Relaxed structures: Pm-3m ScAl3(100) on F-43m AlSb(110)

10 cells of ScAl3(100) on 6 of AlSb(110), with [03-1] along [001]; the film is strained by +1.4% and −4.4% in the plane and +1.2% along its normal. The learned potential PET-MAD placed the film on the substrate, for up to three pairs of terminations. DFT then relaxed up to 6 Å on each side of the interface, with the rest of the substrate held and the rest of the film rigid, and the same atoms of each slab alone.

The interface (156 Al, 66 Sb and 30 Sc atoms), relaxed in r2SCAN+rVV10:
252
Lattice="0 12.3304 0 -13.0783 0 0 0 0 48" pbc="T T F"
Sb -10.903 1.735 6.674
Sb -6.543 1.735 6.674
Sb -2.184 1.735 6.674
Sb -10.903 7.9 6.674
Sb -6.543 7.9 6.674
Sb -2.184 7.9 6.674
Al -8.726 0.486 7.484
Al -4.366 0.486 7.484
Al -0.007 0.486 7.484
Al -8.726 6.652 7.484
Al -4.366 6.652 7.484
Al -0.007 6.652 7.484
Al -10.896 3.056 9.002
Al -6.537 3.056 9.002
Al -2.177 3.056 9.002
Al -10.896 9.221 9.002
Al -6.537 9.221 9.002
Al -2.177 9.221 9.002
Sb -13.076 4.606 9.14
Sb -8.717 4.606 9.14
Sb -4.357 4.606 9.14
Sb -13.076 10.772 9.14
Sb -8.717 10.772 9.14
Sb -4.357 10.772 9.14
Al -8.72 0.02 11.3
Al -4.36 0.02 11.3
Al -0.001 0.02 11.3
Sb -10.897 1.57 11.254
Sb -6.538 1.57 11.254
Sb -2.178 1.57 11.254
Al -8.72 6.186 11.3
Al -4.36 6.186 11.3
Al -0.001 6.186 11.3
Sb -10.897 7.736 11.254
Sb -6.538 7.736 11.254
Sb -2.178 7.736 11.254
Al -10.899 3.083 13.457
Al -6.539 3.083 13.457
Al -2.18 3.083 13.457
Sb -8.719 4.624 13.457
Sb -4.359 4.624 13.457
Sb 0 4.624 13.457
Al -10.899 9.248 13.457
Al -6.539 9.248 13.457
Al -2.18 9.248 13.457
Sb -8.719 10.789 13.457
Sb -4.359 10.789 13.457
Sb 0 10.789 13.457
Al -8.719 0 15.637
Al -4.359 0 15.637
Al 0 0 15.637
Sb -10.899 1.541 15.637
Sb -6.539 1.541 15.637
Sb -2.18 1.541 15.637
Al -8.719 6.165 15.637
Al -4.359 6.165 15.637
Al 0 6.165 15.637
Sb -10.899 7.707 15.637
Sb -6.539 7.707 15.637
Sb -2.18 7.707 15.637
Al -10.899 3.083 17.816
Al -6.539 3.083 17.816
Al -2.18 3.083 17.816
Sb -8.719 4.624 17.816
Sb -4.359 4.624 17.816
Sb 0 4.624 17.816
Al -10.899 9.248 17.816
Al -6.539 9.248 17.816
Al -2.18 9.248 17.816
Sb -8.719 10.789 17.816
Sb -4.359 10.789 17.816
Sb 0 10.789 17.816
Al -8.719 0 19.996
Al -4.359 0 19.996
Al 0 0 19.996
Sb -10.899 1.541 19.996
Sb -6.539 1.541 19.996
Sb -2.18 1.541 19.996
Al -8.719 6.165 19.996
Al -4.359 6.165 19.996
Al 0 6.165 19.996
Sb -10.899 7.707 19.996
Sb -6.539 7.707 19.996
Sb -2.18 7.707 19.996
Al -10.899 3.083 22.176
Al -6.539 3.083 22.176
Al -2.18 3.083 22.176
Sb -8.719 4.624 22.176
Sb -4.359 4.624 22.176
Sb 0 4.624 22.176
Al -10.899 9.248 22.176
Al -6.539 9.248 22.176
Al -2.18 9.248 22.176
Sb -8.719 10.789 22.176
Sb -4.359 10.789 22.176
Sb 0 10.789 22.176
Sb -10.873 1.494 24.315
Sb -2.177 1.495 24.296
Al -4.395 6.208 24.315
Al -13.072 12.318 24.343
Al -8.673 0.008 24.362
Sb -6.521 1.582 24.391
Al -13.062 6.17 24.357
Al -8.72 6.193 24.365
Sb -10.902 7.719 24.354
Sb -6.559 7.747 24.361
Sb -2.18 7.688 24.364
Al -4.371 12.307 24.371
Al -2.194 3.183 26.318
Al -10.802 3.07 26.438
Al -10.863 9.368 26.439
Sb -13.003 4.565 26.486
Sb -4.34 4.667 26.462
Sb -0.047 10.774 26.506
Al -6.545 3.145 26.581
Sb -8.719 4.7 26.599
Al -2.183 9.208 26.554
Al -6.566 9.252 26.571
Sb -4.343 10.755 26.557
Sb -8.688 10.858 26.592
Sb -2.237 1.821 28.547
Al -0.146 0.08 28.596
Sb -10.968 1.485 28.605
Sb -6.356 7.513 28.601
Al -4.375 0.026 28.7
Sb -6.691 1.433 28.661
Al -4.137 6.108 28.689
Sb -10.895 7.941 28.692
Al -12.376 5.652 28.826
Sb -1.759 7.661 28.791
Al -9.377 5.497 29.086
Al -9.066 11.638 29.172
Al -1.822 3.473 30.872
Al -4.436 4.783 30.943
Al -7.224 6.078 30.866
Al -1.91 9.713 30.938
Al -4.439 10.997 30.94
Al -12.321 2.316 30.982
Al -5.766 2.391 30.998
Al -8.403 3.649 31.011
Al -11.058 4.749 30.983
Al -12.31 8.481 30.98
Al -5.817 8.645 30.958
Al -8.42 9.798 30.964
Al -11.021 10.977 31.008
Al -7.055 12.142 31.021
Al -3.182 1.057 31.101
Al -9.7 1.226 31.061
Al -0.621 5.938 31.068
Al -3.232 7.244 31.077
Al -9.692 7.291 31.099
Al -0.563 12.087 31.06
Al -11.676 0.482 33.004
Al -7.721 1.784 33.022
Al -3.817 2.959 32.999
Al -5.152 6.673 32.965
Al -1.257 7.879 33.034
Al -10.363 9.168 33.033
Al -2.521 11.569 33.044
Sc -5.157 0.505 33.112
Sc -1.202 1.701 33.088
Sc -10.372 2.993 33.12
Al -12.981 4.174 33.095
Sc -6.436 4.24 33.052
Al -9.054 5.435 33.086
Sc -2.506 5.383 33.089
Sc -11.694 6.659 33.101
Sc -7.753 7.93 33.068
Sc -3.862 9.147 33.062
Sc -12.973 10.307 33.093
Al -6.475 10.393 33.073
Sc -9.051 11.656 33.136
Al -9.73 1.127 35.148
Al -3.175 1.109 35.131
Al -12.335 2.34 35.132
Al -5.801 2.368 35.127
Al -8.398 3.6 35.132
Al -1.871 3.568 35.131
Al -11.029 4.822 35.148
Al -4.489 4.82 35.117
Al -0.573 6.041 35.135
Al -7.09 6.062 35.119
Al -9.716 7.303 35.127
Al -3.184 7.283 35.112
Al -12.333 8.511 35.135
Al -5.796 8.522 35.123
Al -1.88 9.738 35.122
Al -8.408 9.761 35.136
Al -11.022 10.982 35.137
Al -4.487 10.981 35.14
Al -0.559 12.203 35.135
Al -7.106 12.232 35.151
Al -11.683 0.504 37.194
Sc -5.143 0.504 37.193
Al -7.759 1.737 37.194
Sc -1.219 1.737 37.193
Sc -10.374 2.97 37.193
Al -3.836 2.97 37.194
Al -12.99 4.203 37.194
Sc -6.451 4.203 37.193
Al -9.067 5.436 37.194
Sc -2.527 5.436 37.193
Sc -11.682 6.669 37.193
Al -5.144 6.669 37.194
Sc -7.759 7.902 37.193
Al -1.22 7.902 37.194
Al -10.375 9.135 37.194
Sc -3.835 9.136 37.193
Sc -12.99 10.369 37.193
Al -6.451 10.368 37.194
Sc -9.066 11.602 37.193
Al -2.528 11.601 37.194
Al -9.719 1.123 39.279
Al -3.182 1.126 39.281
Al -12.337 2.359 39.281
Al -5.796 2.356 39.279
Al -8.413 3.592 39.281
Al -1.872 3.589 39.279
Al -11.027 4.822 39.279
Al -4.49 4.825 39.281
Al -7.104 6.055 39.279
Al -0.566 6.059 39.281
Al -9.721 7.292 39.281
Al -3.18 7.288 39.279
Al -12.335 8.521 39.279
Al -5.797 8.524 39.281
Al -8.412 9.754 39.279
Al -1.874 9.758 39.281
Al -11.029 10.991 39.281
Al -4.488 10.987 39.279
Al -7.105 12.224 39.281
Al -0.565 12.22 39.279
Al -11.681 0.508 41.327
Sc -5.144 0.506 41.316
Al -7.758 1.741 41.327
Sc -1.221 1.739 41.316
Sc -10.375 2.972 41.316
Al -3.834 2.974 41.327
Al -12.989 4.207 41.327
Sc -6.452 4.206 41.316
Al -9.066 5.44 41.327
Sc -2.528 5.439 41.316
Sc -11.683 6.672 41.316
Al -5.142 6.673 41.327
Sc -7.76 7.905 41.316
Al -1.219 7.906 41.327
Al -10.373 9.139 41.327
Sc -3.836 9.138 41.316
Sc -12.991 10.371 41.316
Al -6.45 10.372 41.327
Sc -9.068 11.604 41.316
Al -2.526 11.605 41.327

The strained slab of Pm-3m ScAl3(100) alone (90 Al and 30 Sc atoms), relaxed in r2SCAN+rVV10:
120
Lattice="0 12.3304 0 -13.0783 0 0 0 0 24" pbc="T T F"
Al -9.704 1.128 6.822
Al -3.165 1.128 6.835
Al -12.32 2.362 6.835
Al -5.78 2.361 6.822
Al -8.396 3.595 6.835
Al -1.857 3.594 6.822
Al -11.012 4.827 6.822
Al -4.473 4.828 6.835
Al -7.088 6.06 6.822
Al -0.549 6.061 6.835
Al -9.704 7.294 6.835
Al -3.164 7.293 6.822
Al -12.319 8.526 6.822
Al -5.781 8.527 6.835
Al -8.396 9.759 6.822
Al -1.857 9.76 6.835
Al -11.012 10.993 6.835
Al -4.472 10.992 6.822
Al -7.088 12.226 6.835
Al -0.549 12.226 6.822
Al -11.666 0.512 8.892
Sc -5.126 0.512 8.938
Al -7.742 1.745 8.892
Sc -1.203 1.744 8.938
Sc -10.358 2.978 8.938
Al -3.819 2.978 8.892
Al -12.974 4.211 8.892
Sc -6.434 4.211 8.938
Al -9.05 5.444 8.891
Sc -2.511 5.444 8.938
Sc -11.666 6.677 8.938
Al -5.127 6.677 8.891
Sc -7.742 7.91 8.938
Al -1.203 7.91 8.891
Al -10.358 9.143 8.892
Sc -3.819 9.143 8.938
Sc -12.974 10.376 8.938
Al -6.434 10.376 8.891
Sc -9.05 11.609 8.938
Al -2.511 11.609 8.892
Al -9.704 1.128 10.989
Al -3.165 1.129 10.985
Al -12.319 2.362 10.985
Al -5.78 2.361 10.989
Al -8.396 3.595 10.985
Al -1.857 3.594 10.989
Al -11.011 4.827 10.989
Al -4.472 4.828 10.985
Al -7.088 6.06 10.989
Al -0.549 6.061 10.985
Al -9.704 7.294 10.985
Al -3.164 7.293 10.989
Al -12.319 8.526 10.989
Al -5.78 8.527 10.985
Al -8.396 9.759 10.989
Al -1.857 9.76 10.985
Al -11.012 10.993 10.985
Al -4.472 10.992 10.989
Al -7.088 12.227 10.985
Al -0.549 12.226 10.989
Al -11.665 0.512 13.059
Sc -5.125 0.512 13.058
Al -7.742 1.745 13.059
Sc -1.202 1.745 13.058
Sc -10.357 2.978 13.058
Al -3.818 2.978 13.059
Al -12.973 4.211 13.059
Sc -6.433 4.211 13.058
Al -9.049 5.444 13.059
Sc -2.51 5.444 13.058
Sc -11.665 6.677 13.058
Al -5.126 6.677 13.059
Sc -7.741 7.91 13.058
Al -1.202 7.91 13.059
Al -10.357 9.143 13.059
Sc -3.818 9.143 13.058
Sc -12.972 10.376 13.058
Al -6.434 10.376 13.059
Sc -9.049 11.609 13.058
Al -2.51 11.609 13.059
Al -9.702 1.13 15.143
Al -3.164 1.134 15.145
Al -12.319 2.367 15.145
Al -5.778 2.363 15.143
Al -8.396 3.6 15.145
Al -1.855 3.596 15.143
Al -11.01 4.829 15.143
Al -4.472 4.833 15.145
Al -7.086 6.062 15.143
Al -0.549 6.066 15.145
Al -9.703 7.299 15.145
Al -3.163 7.295 15.143
Al -12.318 8.528 15.143
Al -5.78 8.532 15.145
Al -8.394 9.761 15.143
Al -1.856 9.765 15.145
Al -11.011 10.998 15.145
Al -4.471 10.995 15.143
Al -7.088 12.231 15.145
Al -0.547 12.227 15.143
Al -11.664 0.516 17.191
Sc -5.127 0.514 17.18
Al -7.74 1.749 17.191
Sc -1.203 1.747 17.18
Sc -10.358 2.98 17.18
Al -3.817 2.982 17.191
Al -12.972 4.215 17.191
Sc -6.434 4.213 17.18
Al -9.048 5.448 17.191
Sc -2.511 5.446 17.18
Sc -11.666 6.679 17.18
Al -5.125 6.681 17.191
Sc -7.742 7.912 17.18
Al -1.201 7.914 17.191
Al -10.356 9.147 17.191
Sc -3.819 9.145 17.18
Sc -12.974 10.378 17.18
Al -6.432 10.38 17.191
Sc -9.05 11.611 17.18
Al -2.509 11.613 17.191

The interface (156 Al, 66 Sb and 30 Sc atoms), relaxed in r2SCAN+rVV10:
252
Lattice="0 12.3304 0 -13.0783 0 0 0 0 48" pbc="T T F"
Sb -10.903 1.735 6.653
Sb -6.543 1.735 6.653
Sb -2.184 1.735 6.653
Sb -10.903 7.9 6.653
Sb -6.543 7.9 6.653
Sb -2.184 7.9 6.653
Al -8.726 0.486 7.463
Al -4.366 0.486 7.463
Al -0.007 0.486 7.463
Al -8.726 6.652 7.463
Al -4.366 6.652 7.463
Al -0.007 6.652 7.463
Al -10.896 3.056 8.981
Al -6.537 3.056 8.981
Al -2.177 3.056 8.981
Al -10.896 9.221 8.981
Al -6.537 9.221 8.981
Al -2.177 9.221 8.981
Sb -13.076 4.606 9.119
Sb -8.717 4.606 9.119
Sb -4.357 4.606 9.119
Sb -13.076 10.772 9.119
Sb -8.717 10.772 9.119
Sb -4.357 10.772 9.119
Sb -10.897 1.57 11.233
Sb -6.538 1.57 11.233
Sb -2.178 1.57 11.233
Sb -10.897 7.736 11.233
Sb -6.538 7.736 11.233
Sb -2.178 7.736 11.233
Al -8.72 0.02 11.279
Al -4.36 0.02 11.279
Al -0.001 0.02 11.279
Al -8.72 6.186 11.279
Al -4.36 6.186 11.279
Al -0.001 6.186 11.279
Al -10.899 3.083 13.436
Al -6.539 3.083 13.436
Al -2.18 3.083 13.436
Sb -8.719 4.624 13.436
Sb -4.359 4.624 13.436
Sb 0 4.624 13.436
Al -10.899 9.248 13.436
Al -6.539 9.248 13.436
Al -2.18 9.248 13.436
Sb -8.719 10.789 13.436
Sb -4.359 10.789 13.436
Sb 0 10.789 13.436
Al -8.719 0 15.616
Al -4.359 0 15.616
Al 0 0 15.616
Sb -10.899 1.541 15.616
Sb -6.539 1.541 15.616
Sb -2.18 1.541 15.616
Al -8.719 6.165 15.616
Al -4.359 6.165 15.616
Al 0 6.165 15.616
Sb -10.899 7.707 15.616
Sb -6.539 7.707 15.616
Sb -2.18 7.707 15.616
Al -10.899 3.083 17.795
Al -6.539 3.083 17.795
Al -2.18 3.083 17.795
Sb -8.719 4.624 17.795
Sb -4.359 4.624 17.795
Sb 0 4.624 17.795
Al -10.899 9.248 17.795
Al -6.539 9.248 17.795
Al -2.18 9.248 17.795
Sb -8.719 10.789 17.795
Sb -4.359 10.789 17.795
Sb 0 10.789 17.795
Al -8.719 0 19.975
Al -4.359 0 19.975
Al 0 0 19.975
Sb -10.899 1.541 19.975
Sb -6.539 1.541 19.975
Sb -2.18 1.541 19.975
Al -8.719 6.165 19.975
Al -4.359 6.165 19.975
Al 0 6.165 19.975
Sb -10.899 7.707 19.975
Sb -6.539 7.707 19.975
Sb -2.18 7.707 19.975
Al -10.899 3.083 22.155
Al -6.539 3.083 22.155
Al -2.18 3.083 22.155
Sb -8.719 4.624 22.155
Sb -4.359 4.624 22.155
Sb 0 4.624 22.155
Al -10.899 9.248 22.155
Al -6.539 9.248 22.155
Al -2.18 9.248 22.155
Sb -8.719 10.789 22.155
Sb -4.359 10.789 22.155
Sb 0 10.789 22.155
Sb -6.518 1.437 24.25
Sb -2.183 1.478 24.237
Sb -10.92 1.443 24.261
Al -13.046 6.245 24.285
Al -8.747 6.227 24.29
Al -4.366 6.228 24.307
Sb -6.543 7.737 24.324
Al -8.731 12.302 24.325
Sb -10.892 7.791 24.374
Sb -2.177 7.752 24.41
Al -4.32 12.248 24.384
Al -0.025 12.229 24.421
Al -6.541 3.17 26.214
Al -2.26 3.233 26.19
Sb -12.999 4.489 26.282
Al -10.807 2.959 26.405
Sb -8.755 4.64 26.405
Al -6.526 9.382 26.416
Sb -4.427 4.743 26.504
Sb -8.715 10.829 26.533
Al -10.876 9.24 26.643
Sb -0.035 10.704 26.691
Sb -4.292 10.826 26.677
Al -2.191 9.107 26.765
Sb -2.034 1.8 28.293
Sb -10.671 1.428 28.618
Sb -6.546 1.944 28.569
Al -12.821 5.445 28.691
Sb -10.808 7.535 28.739
Sb -6.655 8.054 28.694
Al -13.04 0.117 28.754
Al -4.228 0.292 28.752
Al -5.698 5.415 28.84
Al -8.387 5.852 28.772
Sb -2.062 7.187 28.811
Al -8.312 12.231 28.782
Sc -7.381 4.121 30.879
Sc -3.539 5.422 30.944
Sc -8.782 7.845 30.904
Sc -4.907 9.086 30.853
Al -7.566 10.385 30.94
Sc -10.184 11.644 30.927
Sc -6.227 0.487 30.98
Sc -2.234 1.673 31.012
Sc -11.435 2.986 30.989
Sc -12.727 6.703 31.034
Al -11.418 9.158 31.02
Sc -0.923 10.361 30.985
Al -8.827 1.735 31.143
Al -4.788 2.936 31.088
Al -0.915 4.193 31.084
Al -10.039 5.354 31.05
Al -3.603 11.559 31.133
Al -6.137 6.592 31.216
Al -12.763 0.478 31.335
Al -2.255 7.92 31.344
Al -8.126 6 33.04
Al -10.72 7.271 33.028
Al -6.852 8.515 33.011
Al -9.456 9.733 32.987
Al -5.552 10.952 33.017
Al -10.736 1.12 33.074
Al -4.234 1.093 33.076
Al -6.822 2.332 33.056
Al -0.312 2.385 33.102
Al -9.433 3.583 33.054
Al -2.914 3.564 33.065
Al -12.044 4.803 33.067
Al -5.49 4.753 33.089
Al -1.589 5.995 33.08
Al -4.242 7.252 33.056
Al -0.261 8.526 33.079
Al -2.945 9.766 33.082
Al -12.06 10.951 33.094
Al -8.156 12.173 33.053
Al -1.626 12.183 33.102
Al -12.72 0.48 35.14
Sc -6.183 0.474 35.134
Al -8.79 1.715 35.124
Al -4.868 2.947 35.148
Sc -11.406 2.95 35.145
Sc -7.478 4.173 35.149
Al -10.086 5.408 35.131
Al -6.182 6.639 35.116
Sc -12.705 6.651 35.132
Sc -8.791 7.88 35.114
Al -2.255 7.881 35.131
Al -11.395 9.109 35.148
Sc -4.883 9.113 35.122
Al -7.494 10.348 35.126
Sc -10.099 11.574 35.125
Sc -2.26 1.715 35.151
Al -0.938 4.182 35.165
Sc -3.554 5.414 35.152
Sc -0.951 10.341 35.152
Al -3.582 11.584 35.157
Al -10.756 1.095 37.209
Al -4.215 1.098 37.21
Al -6.832 2.328 37.209
Al -0.291 2.331 37.21
Al -9.446 3.564 37.21
Al -2.909 3.561 37.209
Al -12.064 4.794 37.209
Al -5.523 4.797 37.21
Al -8.14 6.027 37.209
Al -1.599 6.03 37.21
Al -10.754 7.263 37.21
Al -4.217 7.26 37.209
Al -6.83 8.496 37.21
Al -0.293 8.493 37.209
Al -9.448 9.726 37.209
Al -2.907 9.729 37.21
Al -12.062 10.962 37.21
Al -5.524 10.959 37.209
Al -8.138 12.195 37.21
Al -1.601 12.192 37.209
Al -12.718 0.479 39.313
Sc -6.179 0.479 39.254
Al -8.794 1.712 39.313
Sc -2.255 1.712 39.254
Sc -11.41 2.945 39.254
Al -4.871 2.946 39.313
Sc -7.486 4.178 39.254
Al -0.947 4.178 39.313
Al -10.102 5.412 39.313
Sc -3.563 5.412 39.254
Sc -12.718 6.644 39.254
Al -6.179 6.645 39.313
Sc -8.794 7.878 39.254
Al -2.255 7.878 39.313
Al -11.41 9.111 39.313
Sc -4.871 9.111 39.254
Al -7.486 10.344 39.313
Sc -0.947 10.344 39.254
Sc -10.102 11.577 39.254
Al -3.563 11.577 39.313
Al -10.754 1.095 41.399
Al -4.217 1.099 41.386
Al -6.83 2.328 41.399
Al -0.293 2.332 41.386
Al -9.448 3.565 41.386
Al -2.907 3.561 41.399
Al -12.062 4.794 41.399
Al -5.525 4.798 41.386
Al -8.138 6.027 41.399
Al -1.601 6.031 41.386
Al -10.756 7.264 41.386
Al -4.215 7.26 41.399
Al -6.832 8.497 41.386
Al -0.291 8.493 41.399
Al -9.446 9.727 41.399
Al -2.909 9.73 41.386
Al -12.064 10.963 41.386
Al -5.523 10.96 41.399
Al -8.14 12.196 41.386
Al -1.599 12.193 41.399

The strained slab of Pm-3m ScAl3(100) alone (90 Al and 30 Sc atoms), relaxed in r2SCAN+rVV10:
120
Lattice="0 12.3304 0 -13.0783 0 0 0 0 24" pbc="T T F"
Sc -6.17 0.472 6.758
Sc -2.247 1.705 6.758
Sc -11.402 2.938 6.758
Sc -7.478 4.171 6.758
Sc -3.555 5.404 6.758
Sc -12.71 6.637 6.758
Sc -8.786 7.87 6.758
Sc -4.863 9.103 6.758
Sc -0.939 10.336 6.759
Sc -10.094 11.569 6.758
Al -12.709 0.472 6.895
Al -8.786 1.705 6.895
Al -4.862 2.938 6.895
Al -0.939 4.171 6.895
Al -10.094 5.404 6.895
Al -6.17 6.637 6.895
Al -2.247 7.87 6.895
Al -11.402 9.103 6.895
Al -7.478 10.336 6.895
Al -3.555 11.569 6.895
Al -10.748 1.088 8.837
Al -4.209 1.088 8.84
Al -6.824 2.321 8.837
Al -0.285 2.321 8.84
Al -9.44 3.554 8.84
Al -2.901 3.554 8.837
Al -12.056 4.787 8.837
Al -5.516 4.787 8.84
Al -8.132 6.021 8.837
Al -1.593 6.021 8.84
Al -10.748 7.254 8.84
Al -4.209 7.254 8.837
Al -6.824 8.487 8.84
Al -0.285 8.487 8.837
Al -9.44 9.72 8.837
Al -2.901 9.72 8.84
Al -12.056 10.953 8.84
Al -5.517 10.953 8.837
Al -8.132 12.186 8.84
Al -1.593 12.186 8.837
Al -12.71 0.472 10.937
Sc -6.17 0.472 10.926
Al -8.786 1.705 10.937
Sc -2.247 1.705 10.926
Sc -11.402 2.938 10.926
Al -4.863 2.938 10.937
Sc -7.478 4.171 10.926
Al -0.939 4.171 10.937
Al -10.094 5.404 10.937
Sc -3.555 5.404 10.926
Sc -12.71 6.637 10.926
Al -6.171 6.637 10.937
Sc -8.786 7.87 10.926
Al -2.247 7.87 10.937
Al -11.402 9.103 10.937
Sc -4.863 9.103 10.926
Al -7.479 10.336 10.937
Sc -0.939 10.336 10.926
Sc -10.094 11.569 10.926
Al -3.555 11.569 10.937
Al -10.749 1.087 13
Al -4.208 1.089 13.001
Al -6.825 2.32 13
Al -0.284 2.322 13.001
Al -9.439 3.556 13.001
Al -2.902 3.553 13
Al -12.057 4.786 13
Al -5.516 4.789 13.001
Al -8.133 6.019 13
Al -1.592 6.022 13.001
Al -10.747 7.255 13.001
Al -4.21 7.252 13
Al -6.824 8.488 13.001
Al -0.286 8.485 13
Al -9.441 9.718 13
Al -2.9 9.721 13.001
Al -12.055 10.954 13.001
Al -5.518 10.951 13
Al -8.132 12.187 13.001
Al -1.594 12.184 13
Sc -6.172 0.471 15.045
Sc -2.248 1.704 15.045
Sc -11.403 2.937 15.045
Sc -7.48 4.17 15.045
Sc -3.556 5.403 15.045
Sc -12.711 6.636 15.045
Sc -8.788 7.87 15.045
Sc -4.864 9.102 15.045
Sc -0.941 10.335 15.045
Sc -10.095 11.569 15.045
Al -12.711 0.471 15.105
Al -8.787 1.704 15.105
Al -4.864 2.937 15.105
Al -0.94 4.17 15.105
Al -10.095 5.404 15.105
Al -6.172 6.636 15.105
Al -2.248 7.87 15.105
Al -11.403 9.103 15.105
Al -7.48 10.336 15.105
Al -3.556 11.569 15.105
Al -10.747 1.087 17.19
Al -4.21 1.09 17.177
Al -6.824 2.32 17.19
Al -0.286 2.323 17.177
Al -9.441 3.556 17.177
Al -2.9 3.553 17.19
Al -12.055 4.786 17.19
Al -5.518 4.789 17.177
Al -8.132 6.019 17.19
Al -1.594 6.022 17.177
Al -10.749 7.256 17.177
Al -4.208 7.252 17.19
Al -6.826 8.489 17.177
Al -0.285 8.485 17.19
Al -9.439 9.718 17.19
Al -2.902 9.722 17.177
Al -12.057 10.955 17.177
Al -5.516 10.951 17.19
Al -8.133 12.188 17.177
Al -1.592 12.184 17.19
